Relaxed structures from a DFT study of interstitial N in SiC (P63mc)

They can include metastable forms and reference structures, such as a clean host or a free molecule. Learned potentials proposed many of the starting structures, and made any amorphous part.

A periodic cell (C48NSi48, charge -3), relaxed in r2SCAN:
97
Lattice="0 0 10.0772 9.2335 5.3309 0 0 10.6619 0" pbc="T T T"
C 1.54 7.963 1.843
C 7.667 8.012 1.842
C 4.645 13.342 1.843
C 0 -0.001 1.85
C 1.539 2.666 1.85
C 3.08 5.324 1.88
C 6.162 5.334 1.88
C 4.612 7.997 1.881
C 3.079 10.66 1.853
C 6.151 10.664 1.881
C 9.232 10.655 1.88
C 7.7 13.328 1.88
Si 3.1 1.79 2.478
Si 1.538 4.423 2.532
Si 4.625 4.441 2.512
Si 0.004 7.099 2.512
Si 3.073 7.098 2.512
Si 6.152 7.115 2.513
Si 9.209 7.121 2.477
Si 1.538 9.743 2.477
Si 4.599 9.78 2.532
Si 7.685 9.772 2.514
Si 6.158 12.444 2.512
Si 7.711 15.112 2.531
C 3.196 1.846 4.292
C 9.115 7.176 4.29
C 1.538 9.631 4.289
C 1.539 4.42 4.413
C 4.637 4.457 4.402
C 3.083 7.08 4.403
C 6.133 7.119 4.402
C 4.595 9.784 4.413
C 7.671 9.79 4.404
C 6.177 12.447 4.403
C 9.23 12.412 4.402
C 7.714 15.114 4.413
Si 4.636 2.677 5.005
Si 0.004 5.306 5.022
Si 3.076 5.305 5.022
Si 6.179 5.341 5.023
Si 1.539 7.97 5.005
Si 4.6 8.01 5.023
Si 7.676 8.007 5.005
Si 6.132 10.67 5.023
Si 7.713 13.341 5.022
Si 1.538 2.521 5.083
Si 0.122 10.731 5.081
Si 2.952 10.731 5.083
N 1.536 11.547 5.698
C 4.618 2.666 6.916
C 6.135 5.332 6.911
C 3.09 5.353 6.914
C 1.539 7.997 6.915
C 4.628 7.978 6.914
C 7.696 7.997 6.915
C 6.177 10.66 6.915
C 9.223 10.68 6.912
C 7.683 13.304 6.911
C 1.541 2.824 7.034
C 3.212 10.584 7.037
C 9.093 15.91 7.036
Si 1.537 0.891 7.424
Si 6.163 3.557 7.532
Si 1.541 6.217 7.532
Si 4.619 6.221 7.533
Si 6.156 8.885 7.532
Si 7.695 11.547 7.533
Si 0.001 3.584 7.565
Si 3.081 3.587 7.564
Si 7.669 6.204 7.566
Si 3.104 8.87 7.565
Si 4.644 11.536 7.565
Si 9.205 14.199 7.566
C 1.542 0.891 9.422
C 1.541 6.2 9.43
C 4.62 6.221 9.441
C 6.138 8.896 9.431
C 7.695 11.549 9.441
C 6.178 14.227 9.432
C 3.104 3.563 9.456
C 7.681 6.238 9.459
C 0.009 8.86 9.458
C 3.074 8.863 9.457
C 9.213 8.893 9.458
C 4.635 11.567 9.457
Si 1.542 2.655 10.042
Si 0.013 10.667 10.042
Si 3.068 10.668 10.045
Si 3.083 5.325 10.071
Si 6.162 5.338 10.071
Si 1.541 7.971 10.061
Si 4.608 7.997 10.072
Si 7.673 8.011 10.06
Si 6.151 10.668 10.072
Si 9.231 10.656 10.071
Si 4.639 13.339 10.059
Si 7.705 13.326 10.072

A periodic cell (C48NSi48, charge -1), relaxed in r2SCAN:
97
Lattice="0 0 10.0772 9.2335 5.3309 0 0 10.6619 0" pbc="T T T"
Si 1.546 2.675 0.002
Si 0.013 5.327 0
Si 4.63 7.994 0.006
Si 7.716 7.997 0.001
Si 4.627 13.323 0.005
C 9.222 15.559 1.758
C 1.577 2.765 1.88
C 0.01 5.329 1.89
C 3.132 5.334 1.879
C 6.179 5.324 1.875
C 1.603 7.895 1.868
C 4.647 7.985 1.893
C 7.695 8.06 1.888
C 3.066 10.656 1.878
C 6.126 10.652 1.88
C 7.653 13.21 1.858
C 4.613 13.314 1.891
Si 3.044 1.777 2.529
Si 4.635 4.431 2.515
Si 1.591 4.505 2.516
Si 0.014 7.093 2.506
Si 3.127 7.078 2.516
Si 6.202 7.105 2.53
Si 1.579 9.662 2.49
Si 4.609 9.763 2.515
Si 7.668 9.82 2.52
Si 6.126 12.398 2.514
Si 7.642 14.957 2.466
Si 0.03 2.149 2.694
N 0.161 0.525 2.81
C 3.063 1.792 4.427
C 1.579 4.504 4.415
C 4.632 4.45 4.41
C 0.013 7.12 4.403
C 3.115 7.112 4.411
C 6.189 7.126 4.425
C 1.593 9.717 4.387
C 4.63 9.784 4.41
C 7.68 9.829 4.417
C 6.15 12.449 4.407
C 7.678 15.076 4.356
C 0.011 2.038 4.572
Si 0.028 0.106 4.688
Si 4.622 2.675 5.034
Si 6.189 5.33 5.021
Si 0.013 5.354 5.031
Si 3.114 5.357 5.042
Si 1.564 7.992 5.035
Si 4.638 8.008 5.036
Si 3.073 10.656 5.027
Si 6.149 10.69 5.041
Si 7.704 13.338 5.024
Si 1.577 2.752 5.106
Si 7.681 8.081 5.106
C 0.015 0.019 6.84
C 4.628 2.672 6.924
C 0.015 5.336 6.919
C 3.104 5.339 6.93
C 6.176 5.334 6.914
C 1.558 7.989 6.916
C 4.632 8.007 6.926
C 3.083 10.666 6.919
C 6.157 10.671 6.929
C 7.703 13.326 6.907
C 1.576 2.697 6.971
C 7.684 8.027 6.971
Si 1.529 0.891 7.531
Si 7.732 6.22 7.525
Si 0.015 8.908 7.497
Si 3.086 8.888 7.55
Si 7.707 11.553 7.546
Si 6.174 14.22 7.545
Si 0.014 3.566 7.567
Si 3.107 3.567 7.58
Si 1.557 6.221 7.552
Si 4.643 6.229 7.552
Si 6.156 8.898 7.58
Si 4.619 11.557 7.554
C 1.559 6.2 9.442
C 4.639 6.222 9.445
C 7.717 6.22 9.443
C 0.012 8.842 9.4
C 3.091 8.881 9.448
C 4.622 11.55 9.447
C 7.702 11.529 9.437
C 6.169 14.21 9.445
C 1.542 0.892 9.45
C 0.013 3.559 9.456
C 3.101 3.557 9.462
C 6.163 8.884 9.465
Si 0.011 10.607 10.033
Si 3.104 5.329 10.075
Si 6.18 5.331 10.066
Si 1.556 7.972 10.064
Si 3.075 10.661 10.072
Si 6.155 10.657 10.074
Si 7.703 13.299 10.054

A periodic cell (C48NSi48, charge +1), relaxed in r2SCAN:
97
Lattice="0 0 10.0772 9.2335 5.3309 0 0 10.6619 0" pbc="T T T"
Si 3.1 5.323 0.003
Si 4.627 7.986 0.001
Si 4.638 13.317 0.008
C 0.013 10.551 1.773
C 1.53 2.631 1.878
C 0.015 5.312 1.886
C 3.092 5.306 1.885
C 6.174 5.321 1.88
C 1.557 7.958 1.862
C 4.633 7.978 1.887
C 7.712 7.98 1.869
C 3.088 10.648 1.881
C 6.162 10.644 1.878
C 4.621 13.309 1.892
C 7.702 13.289 1.864
Si 9.22 6.98 2.295
Si 1.547 4.42 2.508
Si 4.632 4.427 2.512
Si 0.013 7.087 2.503
Si 3.096 7.081 2.505
Si 6.179 7.098 2.515
Si 1.563 9.725 2.475
Si 4.626 9.758 2.51
Si 7.702 9.77 2.502
Si 3.071 12.422 2.52
Si 6.157 12.417 2.506
Si 7.698 15.057 2.477
N 9.179 6.545 3.977
C 3.071 1.78 4.428
C 4.646 4.447 4.407
C 1.572 4.492 4.408
C 0.019 7.104 4.4
C 3.117 7.091 4.399
C 6.195 7.127 4.419
C 1.598 9.685 4.378
C 4.622 9.774 4.405
C 7.666 9.876 4.398
C 6.139 12.441 4.399
C 7.686 15.023 4.381
C 0.013 2.279 4.765
Si 4.638 2.678 5.037
Si 3.134 5.35 5.038
Si 6.196 5.33 5.028
Si 0.013 5.354 5.035
Si 1.584 7.942 5.024
Si 4.626 8 5.034
Si 0.037 10.422 4.972
Si 3.083 10.648 5.032
Si 6.125 10.702 5.034
Si 7.689 13.276 5.024
Si 7.554 8.195 5.128
Si 1.711 2.806 5.184
C 0.025 0.015 6.846
C 0.018 5.33 6.918
C 3.108 5.331 6.926
C 6.178 5.329 6.91
C 1.563 7.981 6.905
C 4.633 7.999 6.921
C 3.094 10.656 6.913
C 6.159 10.668 6.922
C 4.637 13.331 6.926
C 7.707 13.314 6.904
C 1.599 2.698 7.017
C 7.691 8.03 6.98
Si 7.707 6.222 7.524
Si 0.02 8.86 7.516
Si 3.091 8.879 7.549
Si 1.572 11.55 7.539
Si 6.18 14.212 7.549
Si 0.024 3.574 7.584
Si 3.136 3.574 7.606
Si 1.563 6.211 7.554
Si 4.643 6.223 7.554
Si 6.14 8.905 7.585
Si 7.708 11.543 7.553
Si 4.628 11.556 7.558
C 1.56 6.199 9.443
C 4.638 6.213 9.448
C 7.719 6.209 9.419
C 0.016 8.848 9.395
C 3.093 8.873 9.443
C 1.552 11.533 9.427
C 4.628 11.546 9.448
C 7.708 11.532 9.442
C 6.174 14.207 9.444
C 0.018 3.55 9.459
C 3.111 3.552 9.477
C 6.158 8.883 9.461
Si 7.702 7.993 10.049
Si 0.016 10.61 9.997
Si 1.56 2.654 10.057
Si 0.016 5.323 10.075
Si 6.176 5.323 10.063
Si 1.555 7.974 10.052
Si 3.092 10.65 10.065
Si 6.164 10.657 10.074
Si 7.708 13.306 10.053

A periodic cell (C48NSi48, charge +1, atomic moments summing to 1.2 μB), relaxed in r2SCAN:
97
Lattice="0 0 10.0772 9.2335 5.3309 0 0 10.6619 0" pbc="T T T"
Si 0.017 5.32 0
Si 3.1 5.326 0.003
Si 4.625 7.986 0.004
Si 6.165 10.655 0.002
Si 4.64 13.315 0.006
C 0.013 10.541 1.756
C 1.542 2.634 1.882
C 0.016 5.308 1.89
C 3.094 5.308 1.885
C 6.172 5.317 1.88
C 1.557 7.956 1.861
C 4.635 7.978 1.89
C 7.716 7.968 1.876
C 3.089 10.648 1.88
C 6.17 10.636 1.884
C 4.627 13.308 1.892
C 7.703 13.284 1.862
Si 0.008 1.645 2.27
Si 1.552 4.425 2.516
Si 4.632 4.426 2.512
Si 0.013 7.085 2.504
Si 3.097 7.083 2.506
Si 6.178 7.092 2.517
Si 1.56 9.724 2.469
Si 4.627 9.757 2.51
Si 7.711 9.754 2.514
Si 3.082 12.423 2.518
Si 6.161 12.411 2.506
Si 7.697 15.052 2.47
N 9.221 6.522 3.969
C 3.07 1.79 4.422
C 4.643 4.449 4.406
C 1.595 4.526 4.412
C 0.015 7.107 4.399
C 3.124 7.109 4.398
C 6.198 7.122 4.422
C 1.591 9.697 4.373
C 4.621 9.779 4.405
C 7.672 9.857 4.41
C 6.14 12.437 4.398
C 7.666 15.024 4.375
C 0.022 2.272 4.736
Si 4.634 2.68 5.038
Si 6.184 5.328 5.032
Si 0.017 5.354 5.037
Si 3.139 5.367 5.042
Si 1.581 7.946 5.023
Si 4.633 8.008 5.037
Si 0.013 10.407 4.989
Si 3.08 10.658 5.03
Si 6.125 10.695 5.042
Si 7.684 13.275 5.024
Si 1.71 2.84 5.156
Si 7.561 8.173 5.158
C 0.015 0.015 6.849
C 0.017 5.332 6.92
C 3.107 5.339 6.928
C 6.173 5.328 6.913
C 1.562 7.985 6.903
C 4.631 8.003 6.924
C 3.091 10.66 6.911
C 6.157 10.669 6.928
C 4.634 13.331 6.925
C 7.702 13.313 6.903
C 1.593 2.704 6.998
C 7.678 8.034 6.999
Si 7.702 6.223 7.529
Si 0.016 8.861 7.511
Si 3.089 8.883 7.55
Si 1.565 11.555 7.527
Si 0.02 3.574 7.581
Si 3.134 3.579 7.6
Si 1.56 6.214 7.555
Si 4.641 6.227 7.557
Si 6.135 8.909 7.597
Si 7.707 11.542 7.554
Si 4.625 11.556 7.559
Si 6.177 14.212 7.551
C 1.559 6.199 9.445
C 4.639 6.215 9.449
C 7.715 6.205 9.42
C 0.015 8.841 9.386
C 3.091 8.876 9.444
C 1.55 11.536 9.42
C 4.628 11.544 9.45
C 7.708 11.528 9.444
C 6.174 14.206 9.445
C 0.018 3.548 9.461
C 3.111 3.552 9.476
C 6.158 8.882 9.473
Si 0.015 10.603 9.984
Si 1.562 2.654 10.054
Si 6.175 5.322 10.064
Si 1.554 7.974 10.051
Si 7.704 7.986 10.051
Si 3.089 10.653 10.064
Si 7.709 13.303 10.051

A periodic cell (C48NSi48, charge +3), relaxed in r2SCAN:
97
Lattice="0 0 10.0772 9.2335 5.3309 0 0 10.6619 0" pbc="T T T"
N 8.786 15.729 1.482
C 1.591 2.712 1.886
C 4.626 2.673 1.889
C 0.005 5.343 1.886
C 3.074 5.346 1.874
C 6.098 5.341 1.866
C 1.54 8.016 1.89
C 4.629 7.995 1.886
C 7.71 7.988 1.89
C 3.142 10.688 1.886
C 6.165 10.651 1.874
C 7.674 13.27 1.867
C 0.412 0.245 2.222
Si 3.111 1.799 2.546
Si 7.436 4.293 2.536
Si 4.572 4.44 2.528
Si 1.552 4.503 2.535
Si 0.002 7.11 2.534
Si 3.098 7.1 2.525
Si 6.157 7.11 2.534
Si 4.674 9.755 2.535
Si 7.699 9.796 2.526
Si 6.129 12.403 2.528
Si 0.049 2.089 2.663
Si 1.832 9.663 2.662
C 3.084 1.782 4.429
C 4.615 4.444 4.412
C 7.705 4.448 4.375
C 1.544 4.452 4.418
C 0.003 7.109 4.417
C 3.085 7.109 4.411
C 6.157 7.111 4.417
C 4.626 9.775 4.418
C 7.697 9.78 4.413
C 6.155 12.438 4.411
C 0.011 1.814 4.48
C 1.575 9.768 4.478
Si 0.002 0.002 5.045
Si 0.001 5.331 5.05
Si 6.144 5.339 5.034
Si 4.616 7.999 5.05
Si 7.695 13.313 5.035
Si 1.577 2.692 5.081
Si 4.627 2.672 5.052
Si 3.084 5.333 5.051
Si 1.546 7.957 5.062
Si 7.662 8.022 5.064
Si 3.12 10.684 5.08
Si 6.159 10.667 5.053
C 4.616 2.666 6.93
C 0 5.331 6.928
C 3.074 5.329 6.929
C 6.145 5.324 6.91
C 9.226 5.327 6.931
C 1.549 7.987 6.929
C 4.617 7.996 6.928
C 7.691 8.01 6.932
C 6.151 10.66 6.931
C 7.683 13.32 6.91
C 1.543 2.671 6.951
C 3.084 10.664 6.95
Si 1.551 0.896 7.548
Si 6.15 3.551 7.549
Si 4.607 6.221 7.55
Si 7.66 6.234 7.508
Si 9.229 14.178 7.506
Si 0 3.562 7.563
Si 3.088 3.558 7.567
Si 1.539 6.209 7.564
Si 3.084 8.881 7.562
Si 6.145 8.89 7.564
Si 7.69 11.541 7.55
Si 4.625 11.558 7.568
C 6.149 3.55 9.445
C 4.599 6.22 9.441
C 7.638 6.239 9.409
C 7.685 11.535 9.441
C 9.223 14.156 9.406
C 1.516 0.876 9.475
C 3.074 3.548 9.458
C 1.533 6.222 9.457
C 3.08 8.883 9.455
C 6.154 8.879 9.458
C 9.231 8.889 9.457
C 4.61 11.55 9.459
Si 9.167 5.292 9.735
Si 6.112 5.322 10.046
Si 7.666 13.295 10.046
Si 1.529 2.677 10.065
Si 4.609 2.662 10.074
Si 3.068 5.33 10.062
Si 1.552 7.994 10.064
Si 4.618 7.99 10.07
Si 7.697 8.009 10.064
Si 3.082 10.649 10.065
Si 6.149 10.654 10.062
Si 9.228 10.668 10.07

A periodic cell (C48NSi48, charge -2, atomic moments summing to 0.7 μB), relaxed in r2SCAN:
97
Lattice="0 0 10.0772 9.2335 5.3309 0 0 10.6619 0" pbc="T T T"
C 9.23 5.328 1.847
C 1.531 7.959 1.837
C 7.659 8.007 1.837
C 1.531 2.666 1.857
C 4.619 2.667 1.875
C 3.075 5.324 1.884
C 6.153 5.329 1.877
C 4.608 7.995 1.881
C 3.074 10.654 1.857
C 6.148 10.662 1.884
C 9.228 10.654 1.881
C 7.692 13.325 1.878
Si 3.065 1.769 2.496
Si 1.532 4.427 2.529
Si 4.614 4.436 2.518
Si 7.7 4.445 2.515
Si 3.068 7.098 2.51
Si 6.145 7.109 2.509
Si 9.199 7.124 2.46
Si 1.536 9.734 2.46
Si 4.599 9.775 2.529
Si 7.681 9.769 2.509
Si 6.149 12.44 2.518
Si 9.229 12.429 2.51
C 9.106 7.178 4.283
C 1.536 9.626 4.284
C 3.127 1.805 4.354
C 1.531 4.422 4.415
C 4.624 4.439 4.41
C 7.708 4.45 4.399
C 3.077 7.077 4.401
C 6.123 7.107 4.4
C 4.595 9.776 4.416
C 7.667 9.787 4.4
C 6.157 12.446 4.41
C 9.217 12.411 4.401
Si 0.097 0.055 4.991
Si 4.617 2.665 5.034
Si 3.073 5.306 5.027
Si 6.172 5.331 5.021
Si 1.532 7.956 5.002
Si 4.597 8 5.024
Si 7.658 8.01 5.002
Si 9.227 10.642 5.024
Si 6.133 10.668 5.027
Si 7.703 13.341 5.021
Si 1.478 2.58 5.097
Si 2.974 10.651 5.097
N 1.525 0.88 5.694
C 6.16 5.333 6.91
C 3.104 5.355 6.915
C 1.556 7.996 6.907
C 4.638 7.981 6.913
C 7.704 8.009 6.907
C 6.191 10.671 6.915
C 9.232 10.686 6.912
C 4.624 13.33 6.929
C 7.7 13.329 6.911
C 1.548 2.826 7.035
C 9.175 5.296 6.97
C 3.223 10.588 7.035
Si 1.551 6.218 7.533
Si 4.635 6.225 7.54
Si 7.695 6.229 7.542
Si 0.01 8.879 7.542
Si 6.163 8.894 7.533
Si 1.607 11.589 7.473
Si 7.709 11.562 7.54
Si 6.17 14.223 7.541
Si 3.097 3.598 7.575
Si 3.115 8.861 7.573
Si 9.232 8.927 7.573
Si 4.666 11.543 7.575
C 1.551 0.895 9.429
C 6.171 3.562 9.439
C 1.544 6.2 9.427
C 4.624 6.221 9.442
C 7.693 6.232 9.438
C 0.011 8.875 9.438
C 6.142 8.898 9.428
C 7.7 11.555 9.443
C 3.103 3.564 9.464
C 3.077 8.863 9.46
C 9.215 8.894 9.46
C 4.638 11.566 9.464
Si 1.541 2.664 10.049
Si 0.015 10.669 10.039
Si 3.078 10.664 10.049
Si 4.633 2.674 10.076
Si -0.001 5.329 10.073
Si 3.085 5.33 10.075
Si 6.164 5.336 10.067
Si 1.54 7.971 10.052
Si 4.615 7.996 10.073
Si 7.674 8.009 10.053
Si 6.158 10.668 10.075
Si 7.704 13.331 10.067

A periodic cell (C48NSi48, atomic moments summing to 0.5 μB), relaxed in r2SCAN:
97
Lattice="0 0 10.0772 9.2335 5.3309 0 0 10.6619 0" pbc="T T T"
Si 0.015 5.317 0.003
Si 3.1 5.323 0.005
Si 4.628 7.987 0.008
Si 6.164 10.654 0.005
Si 4.637 13.319 0.009
C 0.015 10.534 1.747
C 1.538 2.638 1.875
C 0.014 5.309 1.891
C 3.096 5.308 1.885
C 6.176 5.318 1.882
C 1.56 7.954 1.863
C 4.638 7.978 1.893
C 7.724 7.97 1.874
C 3.087 10.648 1.882
C 6.166 10.64 1.884
C 4.625 13.308 1.893
C 7.703 13.285 1.862
Si 0.013 1.629 2.32
Si 1.551 4.423 2.522
Si 4.634 4.427 2.516
Si 0.014 7.084 2.507
Si 3.101 7.082 2.511
Si 6.192 7.095 2.525
Si 1.556 9.725 2.477
Si 4.627 9.758 2.515
Si 7.708 9.754 2.521
Si 3.069 12.425 2.524
Si 6.159 12.413 2.511
Si 7.705 15.056 2.478
N 0.003 1.162 3.938
C 3.064 1.792 4.426
C 4.644 4.449 4.41
C 1.603 4.535 4.415
C 0.015 7.101 4.402
C 3.13 7.104 4.403
C 6.2 7.124 4.426
C 1.592 9.675 4.379
C 4.619 9.78 4.409
C 7.659 9.869 4.414
C 6.133 12.437 4.403
C 7.671 15.003 4.381
C 0.016 2.293 4.724
Si 0.014 10.441 4.944
Si 4.628 2.677 5.036
Si 0.016 5.348 5.032
Si 6.196 5.324 5.026
Si 3.136 5.366 5.038
Si 1.584 7.943 5.021
Si 4.637 8.007 5.035
Si 3.069 10.655 5.026
Si 6.126 10.698 5.038
Si 7.681 13.273 5.021
Si 1.667 2.83 5.143
Si 7.598 8.165 5.143
C 0.015 0.017 6.834
C 0.015 5.332 6.921
C 3.11 5.338 6.929
C 6.175 5.329 6.912
C 1.562 7.981 6.904
C 4.63 8.003 6.925
C 3.09 10.66 6.912
C 6.154 10.67 6.929
C 4.634 13.334 6.927
C 7.703 13.312 6.904
C 1.596 2.709 6.999
C 7.668 8.04 6.999
Si 7.705 6.231 7.521
Si 0.017 8.866 7.505
Si 3.088 8.882 7.548
Si 1.561 11.562 7.521
Si 6.178 14.213 7.548
Si 0.017 3.569 7.577
Si 3.127 3.575 7.598
Si 1.561 6.211 7.553
Si 4.641 6.227 7.557
Si 6.139 8.906 7.597
Si 7.705 11.543 7.553
Si 4.625 11.558 7.557
C 1.559 6.197 9.445
C 7.716 6.206 9.417
C 0.017 8.844 9.383
C 3.091 8.875 9.445
C 1.551 11.537 9.418
C 7.708 11.528 9.445
C 6.176 14.206 9.446
C 0.017 3.55 9.458
C 3.111 3.553 9.474
C 4.639 6.215 9.451
C 6.155 8.884 9.473
C 4.628 11.546 9.451
Si 0.016 10.605 9.989
Si 1.559 2.657 10.06
Si 6.178 5.323 10.066
Si 1.554 7.972 10.052
Si 7.705 7.989 10.059
Si 3.087 10.654 10.066
Si 7.711 13.303 10.052

A periodic cell (C48NSi48, charge +2, atomic moments summing to 0.7 μB), relaxed in r2SCAN:
97
Lattice="0 0 10.0772 9.2335 5.3309 0 0 10.6619 0" pbc="T T T"
Si 4.623 7.983 0
Si 4.641 13.313 0.002
C 0.013 10.557 1.781
C 1.546 2.638 1.878
C 0.015 5.313 1.885
C 3.094 5.308 1.88
C 6.17 5.319 1.88
C 1.557 7.961 1.863
C 4.634 7.978 1.886
C 7.713 7.973 1.875
C 3.091 10.648 1.88
C 6.167 10.639 1.879
C 4.627 13.309 1.887
C 7.705 13.291 1.863
Si 0.009 1.667 2.237
Si 1.552 4.431 2.498
Si 4.631 4.426 2.507
Si 0.013 7.09 2.501
Si 3.096 7.084 2.499
Si 6.172 7.092 2.511
Si 1.566 9.726 2.47
Si 4.628 9.756 2.506
Si 7.708 9.764 2.497
Si 3.087 12.421 2.511
Si 6.163 12.415 2.497
Si 7.692 15.057 2.469
N 9.229 6.577 4.009
C 3.077 1.784 4.418
C 4.643 4.444 4.403
C 1.575 4.509 4.397
C 0.015 7.108 4.397
C 3.113 7.102 4.394
C 6.188 7.118 4.417
C 1.589 9.71 4.375
C 4.621 9.775 4.401
C 7.688 9.845 4.396
C 6.149 12.434 4.391
C 7.673 15.042 4.375
C 0.021 2.274 4.77
Si 6.178 5.328 5.036
Si 0.016 5.358 5.041
Si 3.139 5.359 5.04
Si 1.576 7.947 5.027
Si 4.621 8.004 5.037
Si 0.016 10.381 5.023
Si 3.087 10.656 5.036
Si 6.127 10.69 5.039
Si 4.644 13.338 5.038
Si 7.691 13.277 5.026
Si 1.758 2.845 5.17
Si 7.51 8.181 5.167
C 0.015 0.012 6.865
C 0.017 5.33 6.919
C 3.103 5.332 6.923
C 6.171 5.325 6.913
C 1.56 7.984 6.906
C 4.629 7.997 6.921
C 3.093 10.655 6.914
C 6.162 10.664 6.922
C 4.636 13.326 6.923
C 7.704 13.315 6.905
C 1.58 2.688 6.999
C 7.687 8.02 6.997
Si 7.697 6.212 7.54
Si 0.016 8.856 7.524
Si 1.569 11.541 7.54
Si 0.018 3.578 7.586
Si 3.138 3.575 7.596
Si 1.561 6.213 7.555
Si 4.639 6.222 7.558
Si 3.09 8.879 7.553
Si 6.129 8.906 7.593
Si 7.707 11.543 7.554
Si 4.628 11.552 7.558
Si 6.177 14.21 7.553
C 1.559 6.2 9.443
C 4.637 6.212 9.447
C 7.714 6.205 9.426
C 0.016 8.847 9.401
C 3.092 8.874 9.445
C 1.552 11.534 9.427
C 4.63 11.543 9.447
C 7.709 11.531 9.442
C 6.174 14.206 9.445
C 0.018 3.549 9.46
C 3.108 3.548 9.47
C 6.159 8.88 9.467
Si 1.561 2.654 10.047
Si 7.703 7.988 10.046
Si 0.015 10.611 9.992
Si 0.016 5.325 10.072
Si 3.099 5.326 10.074
Si 6.17 5.32 10.063
Si 1.556 7.974 10.052
Si 3.093 10.65 10.063
Si 6.167 10.658 10.073
Si 7.707 13.305 10.053

A periodic cell (C48NSi48, charge +3), relaxed in r2SCAN:
97
Lattice="0 0 10.0772 9.2335 5.3309 0 0 10.6619 0" pbc="T T T"
C 0.08 5.368 1.778
C 1.549 2.663 1.868
C 3.108 5.336 1.852
C 6.175 5.331 1.867
C 1.565 8.006 1.851
C 4.63 7.995 1.871
C 7.716 8.003 1.867
C 0.013 10.661 1.871
C 3.095 10.664 1.867
C 6.183 10.66 1.869
C 4.632 13.323 1.873
C 7.706 13.322 1.868
Si 7.78 9.81 2.211
Si 0.016 1.772 2.496
Si 1.584 4.444 2.457
Si 4.637 4.441 2.483
Si 0.031 7.132 2.457
Si 3.09 7.107 2.487
Si 6.162 7.102 2.478
Si 1.556 9.777 2.483
Si 4.623 9.769 2.48
Si 3.089 12.439 2.491
Si 6.168 12.44 2.496
Si 7.708 15.1 2.491
N 8.139 10.002 4.029
C 3.068 1.776 4.389
C 1.597 4.436 4.365
C 4.629 4.426 4.378
C 0.028 7.146 4.365
C 3.075 7.097 4.386
C 6.113 7.059 4.383
C 9.218 7.101 4.406
C 4.558 9.747 4.385
C 1.537 9.778 4.378
C 6.15 12.417 4.406
C 7.697 15.084 4.388
C 7.252 9.514 4.759
Si 1.538 2.664 5.027
Si 4.594 2.67 5.028
Si 3.124 5.329 5.015
Si 6.153 5.26 5.03
Si 0.248 5.463 5.026
Si 1.568 8.023 5.015
Si 4.587 7.97 5.034
Si 0 10.628 5.028
Si 3.021 10.682 5.03
Si 7.7 13.314 5.027
Si 7.646 7.681 5.163
Si 5.863 10.766 5.163
C 1.547 2.659 6.901
C 3.092 5.322 6.893
C 6.161 5.314 6.907
C 1.546 7.998 6.892
C 4.618 7.988 6.907
C 9.228 10.649 6.859
C 0.004 10.65 6.909
C 3.073 10.661 6.908
C 4.617 13.323 6.909
C 7.7 13.322 6.901
C 7.689 7.964 6.971
C 6.131 10.661 6.971
Si 1.532 0.885 7.549
Si 0.021 3.539 7.531
Si 3.079 3.554 7.544
Si 1.568 6.227 7.523
Si 4.623 6.209 7.545
Si 0.008 8.871 7.544
Si 3.079 8.882 7.545
Si 7.701 11.561 7.532
Si 6.157 14.199 7.55
Si 7.698 6.155 7.583
Si 6.131 8.863 7.576
Si 4.57 11.572 7.583
C 0.014 3.554 9.414
C 3.089 3.552 9.432
C 1.572 6.229 9.395
C 4.635 6.218 9.429
C 0.012 8.88 9.432
C 3.095 8.888 9.429
C 6.164 8.88 9.446
C 1.547 11.548 9.434
C 7.713 11.547 9.415
C 6.166 14.21 9.434
C 7.706 6.205 9.451
C 4.62 11.554 9.453
Si 0.046 5.346 9.984
Si 3.1 5.331 10.044
Si 1.559 8.001 10.043
Si 7.71 7.987 10.033
Si 6.166 10.665 10.032
Si 1.552 2.662 10.052
Si 4.627 2.674 10.065
Si 6.162 5.322 10.062
Si 4.624 7.991 10.06
Si 0.02 10.651 10.064
Si 3.082 10.659 10.062
Si 7.706 13.326 10.052
